Relaxed surfaces of La4Si3IrCu2ClH (P3m1)

Miller indices refer to the conventional cell with roughly a = 4.2 Å, c = 16.9 Å. A slab's termination, or an adsorbate's site, needn't be the most stable one. Unless it was free, the lattice is the bulk crystal's, which may come from another functional.

A (0001) slab (1 Cl, 2 Cu, 1 H, 1 Ir, 4 La and 3 Si atoms, net moment 0.1 μB), relaxed in r2SCAN with the first 4 atoms held:
12
Lattice="4.1546 0 0 -2.0773 3.598 0 0 0 30.5118" pbc="T T F"
La 0 0 11.993
Ir 2.077 1.199 14.241
Si 0 2.399 14.194
La 0 0 16.34
H 0 2.399 6.849
La 0 0 7.791
Si 2.077 1.199 9.74
Cu 0 2.399 9.829
Si 2.077 1.199 18.614
Cu 0 2.399 18.62
La 0 0 20.626
Cl 2.077 1.199 22.387

A (11-22) slab (6 Cl, 12 Cu, 6 H, 6 Ir, 24 La and 18 Si atoms, net moment 2.6 μB), relaxed in r2SCAN with the first 28 atoms held:
72
Lattice="7.1961 0 0 0 17.5311 0 0 0 28.741" pbc="T T F"
Cu 2.399 11.202 12.305
Si 1.199 2.825 12.399
Cu 5.997 2.814 12.397
Si 4.797 11.391 12.351
La 3.598 4.666 12.848
La 0 13.418 12.845
Cl 1.199 6.773 13.363
Si 2.399 15.556 13.367
Ir 4.797 15.602 13.378
La 0 0.11 13.875
La 3.598 8.872 13.874
H 5.997 8.929 13.888
Cu 5.997 10.71 14.323
Cu 2.399 2.322 14.415
Si 4.797 2.332 14.417
Si 1.199 10.898 14.369
La 0 4.173 14.867
La 3.598 12.925 14.863
Cl 4.797 6.281 15.381
Ir 1.199 15.11 15.396
Si 5.997 15.064 15.385
La 0 8.379 15.893
H 2.399 8.436 15.907
La 3.598 17.149 15.894
Cu 2.399 10.218 16.341
Si 1.199 1.84 16.436
Cu 5.997 1.83 16.433
Si 4.797 10.406 16.387
H 2.398 10.432 7.765
La 0.012 10.354 8.072
Si 4.981 12.342 8.379
Cu 2.667 11.939 8.455
La 7.067 14.581 8.843
Si 2.447 16.656 9.265
Cl 1.225 7.767 9.509
Ir 4.849 16.553 9.58
H 5.943 9.327 9.656
La 6.994 0.981 9.79
La 3.635 9.74 9.892
Si 1.185 11.901 10.313
Si 4.898 3.371 10.352
Cu 6.025 11.888 10.419
Cu 2.614 3.13 10.559
La 3.593 13.96 10.719
La 7.175 5.074 10.8
Ir 1.263 16.149 11.243
Si 6.085 15.999 11.458
Cl 4.89 7.231 11.582
La 3.653 0.576 11.827
La 7.163 9.344 11.84
H 2.393 9.47 11.888
La 3.591 3.709 16.872
La 0.043 12.418 16.993
Cl 1.301 5.783 17.253
Si 2.491 14.587 17.285
Ir 4.867 14.62 17.548
La 3.55 7.954 17.871
La 0.05 16.642 17.924
H 5.909 8.015 18.132
Cu 6.252 9.646 18.162
Si 4.767 1.278 18.41
Cu 2.395 1.357 18.414
Si 1.376 9.989 18.468
La 7.168 3.316 18.79
La 3.546 12.094 18.855
Ir 1.251 14.267 19.217
Cl 4.533 5.132 19.416
Si 6.055 14.206 19.531
La 3.341 16.058 19.934
Cu 6.213 0.867 20.205
Si 1.272 1.126 20.518
La 3.736 2.54 20.797

A (0001) slab (1 Cl, 2 Cu, 1 H, 1 Ir, 4 La and 3 Si atoms, net moment 0.9 μB), relaxed in r2SCAN with the first 6 atoms held:
12
Lattice="4.1546 0 0 -2.0773 3.598 0 0 0 30.5023" pbc="T T F"
Cu 0 2.399 11.872
Si 2.077 1.199 12.066
La 0 0 14.152
Ir 2.077 1.199 16.401
Si 0 2.399 16.354
La 0 0 18.5
Cl 2.077 1.199 8.095
La 0 0 9.797
H 0 2.399 10.136
Si 2.077 1.199 20.816
Cu 0 2.399 20.78
La 0 0 22.691

A (11-20) slab (5 Cl, 10 Cu, 5 H, 5 Ir, 20 La and 15 Si atoms, net moment 2.1 μB), relaxed in r2SCAN:
60
Lattice="7.1961 0 0 0 17.0317 0 0 0 23.9493" pbc="T T F"
H 5.881 10.841 7.553
Si 6.01 0.104 7.724
La 3.289 1.975 7.769
Si 1.191 4.407 7.801
Si 1.365 12.82 7.809
La 3.438 6.128 7.883
La 3.513 14.995 7.86
La 3.514 10.768 7.958
Cu 6.243 12.406 7.974
Ir 1.215 0.078 8.095
Cu 6.1 4.236 8.056
Cl 1.518 8.46 8.137
Ir 4.807 0.042 9.759
La 0.015 14.831 9.8
La 7.177 2.094 9.896
Cu 2.329 4.362 9.942
Si 4.696 4.382 9.912
La 7.186 6.323 9.853
Cl 4.813 8.506 9.894
La 0.061 10.65 9.856
H 2.431 10.748 9.946
Cu 2.427 12.685 9.945
Si 4.808 12.771 9.858
Si 2.456 16.985 10.051
Ir 1.12 0.015 11.975
La 3.57 2.14 11.975
Cu 5.937 4.393 11.975
Si 1.122 4.453 11.975
La 3.533 6.354 11.975
Cl 1.206 8.499 11.975
La 3.625 10.677 11.975
H 6.04 10.771 11.975
Cu 6.032 12.561 11.975
Si 1.217 12.737 11.975
La 3.64 14.825 11.975
Si 5.908 17.028 11.975
Si 2.456 16.985 13.898
Cu 2.329 4.362 14.007
Si 4.696 4.382 14.038
H 2.431 10.748 14.003
Cu 2.427 12.685 14.004
La 7.177 2.094 14.053
La 7.186 6.323 14.096
Cl 4.813 8.506 14.055
La 0.061 10.65 14.094
Si 4.808 12.771 14.092
La 0.015 14.831 14.149
Ir 4.807 0.042 14.19
Cl 1.518 8.46 15.813
Ir 1.215 0.078 15.854
Cu 6.1 4.236 15.893
La 3.514 10.768 15.991
Cu 6.243 12.406 15.975
Si 1.191 4.407 16.149
La 3.438 6.128 16.067
Si 1.365 12.82 16.14
La 3.513 14.995 16.089
Si 6.01 0.104 16.225
La 3.289 1.975 16.18
H 5.881 10.841 16.396

A (11-24) slab (6 Cl, 12 Cu, 6 H, 6 Ir, 24 La and 18 Si atoms, net moment 1.8 μB), relaxed in r2SCAN with the first 29 atoms held:
72
Lattice="7.1961 0 0 0 18.9505 0 0 0 26.8437" pbc="T T F"
La 3.598 2.95 11.523
La 3.598 12.413 11.517
La 0 7.752 11.554
H 2.399 7.805 11.58
La 0 17.231 11.556
Cu 2.399 9.452 12.384
Cl 1.199 4.9 12.474
Si 4.797 9.627 12.469
Ir 1.199 14.434 12.503
Si 5.997 14.391 12.482
Cu 2.399 0.326 12.554
Si 4.797 0.336 12.559
La 0 2.039 13.39
La 3.598 6.841 13.421
H 5.997 6.894 13.447
La 0 11.502 13.384
La 3.598 16.32 13.423
Cl 4.797 3.989 14.341
Cu 5.997 8.542 14.251
Si 1.199 8.716 14.336
Si 2.399 13.48 14.349
Ir 4.797 13.523 14.37
Si 1.199 18.375 14.426
Cu 5.997 18.366 14.421
La 3.598 1.128 15.257
La 0 5.93 15.288
H 2.399 5.983 15.314
La 3.598 10.591 15.251
La 0 15.409 15.29
H 2.407 9.637 7.805
La 0.014 9.487 8.071
Cu 2.674 10.97 8.799
Si 4.983 11.349 8.823
Si 4.85 2.234 8.862
Cl 1.216 6.67 8.904
Si 6.006 16.313 8.895
Cu 2.587 2.032 9.053
Ir 1.113 16.274 9.069
La 0.001 3.718 9.414
H 5.954 8.151 9.41
La 7.181 13.478 9.639
La 3.525 18.153 9.64
La 3.644 8.497 9.706
Si 1.195 10.519 10.587
Cu 5.98 1.203 10.678
Si 1.138 1.29 10.726
Cu 6.038 10.493 10.693
Si 2.442 15.285 10.664
Ir 4.809 15.409 10.655
Cl 4.933 5.701 10.868
Cl 1.309 3.103 16.084
Cu 2.419 7.743 16.115
Si 6.034 12.571 16.118
Si 4.807 7.796 16.239
Si 4.781 17.419 16.241
Ir 1.206 12.631 16.341
Cu 2.38 17.458 16.294
La 7.136 0.267 17.071
La 0.006 9.696 17.141
La 3.541 5.128 17.152
La 3.553 14.382 17.18
H 5.914 5.138 17.411
Cu 6.287 6.724 17.809
Ir 4.783 11.699 17.893
Cu 6.065 16.373 17.975
Cl 4.526 1.897 18.083
Si 1.403 7.062 18.174
Si 2.386 11.551 18.155
Si 1.163 16.604 18.235
La 3.644 8.947 18.825
La 7.119 13.429 18.836
La 3.718 17.915 18.866

A (11-23) slab (6 Cl, 12 Cu, 6 H, 6 Ir, 24 La and 18 Si atoms, net moment 1.9 μB), relaxed in r2SCAN with the first 29 atoms held:
72
Lattice="7.1961 0 0 3.598 18.136 0 0 0 28.3218" pbc="T T F"
Si 5.997 15.275 11.961
Ir 8.395 15.32 11.977
La 3.598 3.796 12.185
Cu 2.399 10.353 12.372
Si 4.797 10.535 12.438
La 3.598 17.291 12.698
Cl 1.199 5.834 12.93
La 7.196 12.494 13.155
Cu 2.399 1.293 13.481
Si 4.797 1.303 13.484
La 3.598 7.862 13.672
H 5.997 7.917 13.693
Ir 4.797 14.606 13.928
Si 9.595 14.562 13.912
La 7.196 3.083 14.136
Cu 5.997 9.639 14.323
Si 8.395 9.821 14.389
La 7.196 16.577 14.649
Cl 4.797 5.12 14.881
La 3.598 11.78 15.106
Si 1.199 0.589 15.435
Cu 5.997 0.579 15.432
La 7.196 7.148 15.623
H 2.399 7.203 15.644
Si 5.997 13.848 15.863
Ir 8.395 13.892 15.879
La 3.598 2.369 16.087
Cu 2.399 8.925 16.274
Si 4.797 9.107 16.34
H 2.386 10.057 7.767
La 7.194 9.949 8.071
Cu 2.639 11.475 8.624
Si 4.952 11.865 8.592
Cl 8.409 7.213 9.196
La 6.926 14.107 9.229
H 5.932 8.75 9.531
Si 4.85 2.796 9.615
Cu 2.591 2.606 9.829
La 3.626 9.142 9.809
La 7.211 4.309 9.991
Si 9.545 15.966 10.026
Ir 4.73 15.938 10.197
Si 8.36 11.248 10.463
Cu 6.016 11.224 10.572
La 7.171 17.985 10.697
La 3.567 13.237 11.096
Cl 4.911 6.462 11.232
Cu 5.986 1.981 11.534
Si 1.143 2.031 11.564
La 7.162 8.531 11.701
H 2.389 8.671 11.765
La 3.618 15.838 16.542
Cl 1.303 4.398 16.691
La 7.231 11.017 17.16
Si 8.394 17.972 17.332
Cu 5.986 18.022 17.381
La 3.537 6.492 17.543
Si 9.662 13.135 17.682
H 5.895 6.524 17.817
La 7.147 1.724 17.965
Cu 6.242 8.14 18.016
Ir 4.849 13.14 18.011
Si 8.564 8.446 18.355
La 7.208 15.089 18.541
Cl 4.531 3.425 18.816
La 3.526 10.497 18.984
Cu 9.68 17.155 19.153
Si 4.774 17.355 19.373
Ir 8.485 12.657 19.609
La 3.72 0.624 19.887
Si 6.118 12.482 19.887
La 3.536 14.399 20.32

A (11-21) slab (5 Cl, 10 Cu, 5 H, 5 Ir, 20 La and 15 Si atoms, net moment 2.2 μB), relaxed in r2SCAN with the first 24 atoms held:
60
Lattice="7.1961 0 0 3.598 17.1579 0 0 0 25.6876" pbc="T T F"
Ir 4.797 16.445 10.921
Si 9.595 16.398 10.915
La 3.598 1.37 11.175
Si 1.199 3.64 11.452
Cu 5.997 3.63 11.451
La 3.598 5.522 11.681
Cl 8.395 7.675 11.944
La 3.598 9.819 12.206
H 5.997 9.877 12.213
Cu 5.997 11.698 12.435
Si 8.395 11.89 12.458
La 3.598 13.961 12.711
Si 5.997 16.146 12.977
Ir 8.395 16.193 12.983
La 7.196 1.118 13.237
Cu 2.399 3.379 13.513
Si 4.797 3.389 13.514
La 7.196 5.27 13.743
Cl 4.797 7.424 14.006
H 2.399 9.626 14.275
La 7.196 9.568 14.268
Cu 9.595 11.446 14.497
Si 4.797 11.638 14.52
La 7.196 13.71 14.773
H 5.819 10.483 7.864
Cl 8.509 8.035 8.251
La 3.468 10.249 8.259
Si 8.545 12.407 8.332
Cu 6.209 11.99 8.445
La 3.47 14.567 8.626
Si 5.899 16.79 8.857
La 6.855 1.513 8.967
Ir 8.304 16.732 9.066
Si 4.866 3.947 9.373
Cu 2.579 3.675 9.563
La 7.2 5.643 9.569
Cl 4.879 7.979 10.049
La 7.214 10.018 10.101
H 2.394 10.125 10.225
Si 4.769 12.16 10.347
Cu 9.597 12.046 10.435
La 7.182 14.215 10.506
Si 9.696 15.884 14.906
Ir 4.866 15.914 15.177
La 3.624 0.823 15.323
Si 1.164 3.061 15.547
Cu 5.992 3.06 15.534
La 3.631 5.022 15.727
Cl 8.584 7.118 16.01
La 3.479 9.458 16.276
Cu 6.224 11.06 16.381
Si 8.527 11.507 16.621
H 5.833 9.488 16.701
La 3.525 13.62 16.774
Ir 8.434 15.787 16.847
Si 6.036 15.729 17.205
La 6.902 0.465 17.426
Cu 2.579 2.808 17.406
Si 4.864 3.003 17.679
La 7.236 4.589 17.749

A (11-24) slab (6 Cl, 12 Cu, 6 H, 6 Ir, 24 La and 18 Si atoms, net moment 1.6 μB), relaxed in r2SCAN with the first 43 atoms held:
72
Lattice="7.1961 0 0 0 18.9505 0 0 0 30.5446" pbc="T T F"
Cu 2.399 9.452 12.384
Cl 1.199 4.9 12.474
Si 4.797 9.627 12.469
Ir 1.199 14.434 12.503
Si 5.997 14.391 12.482
Cu 2.399 0.326 12.554
Si 4.797 0.336 12.559
La 0 2.039 13.39
La 3.598 6.841 13.421
H 5.997 6.894 13.447
La 0 11.502 13.384
La 3.598 16.32 13.423
Cl 4.797 3.989 14.341
Cu 5.997 8.542 14.251
Si 1.199 8.716 14.336
Si 2.399 13.48 14.349
Ir 4.797 13.523 14.37
Si 1.199 18.375 14.426
Cu 5.997 18.366 14.421
La 3.598 1.128 15.257
La 0 5.93 15.288
H 2.399 5.983 15.314
La 3.598 10.591 15.251
La 0 15.409 15.29
Cu 2.399 7.631 16.118
Cl 1.199 3.078 16.208
Si 4.797 7.805 16.203
Ir 1.199 12.612 16.237
Si 5.997 12.57 16.216
Cu 2.399 17.455 16.288
Si 4.797 17.465 16.293
La 0 0.217 17.124
La 0 9.68 17.118
La 3.598 5.019 17.155
H 5.997 5.072 17.181
La 3.598 14.498 17.157
Cu 5.997 6.72 17.985
Cl 4.797 2.167 18.075
Si 1.199 6.894 18.07
Si 2.399 11.659 18.083
Ir 4.797 11.701 18.104
Cu 5.997 16.544 18.155
Si 1.199 16.554 18.16
H 2.327 9.833 7.714
La 7.167 9.567 8.089
Cu 2.613 11.124 8.754
Si 4.96 11.456 8.788
H 5.991 7.845 9.297
La 3.649 8.755 9.661
La 7.028 13.547 9.715
Si 1.165 10.589 10.591
Cu 6.009 10.543 10.685
Si 2.318 15.41 10.659
Ir 4.72 15.325 10.829
La 3.568 12.533 11.442
La 0.053 7.752 11.544
H 2.459 7.794 11.516
La 6.927 17.253 11.489
La 3.443 8.825 18.952
La 0.011 13.567 19.026
La 3.586 18.371 19.039
Cl 1.192 1.008 19.845
Ir 1.112 10.933 19.823
Si 4.751 15.548 19.936
Si 5.919 10.838 19.966
Cu 2.395 15.639 19.982
La 7.157 17.452 20.797
La 3.278 12.531 20.922
Cu 6.188 14.698 21.611
Cl 4.673 18.799 21.928
Si 1.258 14.92 21.969
La 3.787 16.117 22.606
